Relaxed crystal structures

Zn3Ga (P63/mmc), relaxed in r2SCAN:
{"group": "P6_3/mmc", "cell": {"a": 5.204, "c": 5.311}, "sites": [["Ga", "2c", "1/3", "2/3", 0.25], ["Zn", "6h", 0.8336, 0.6672, 0.25]]}
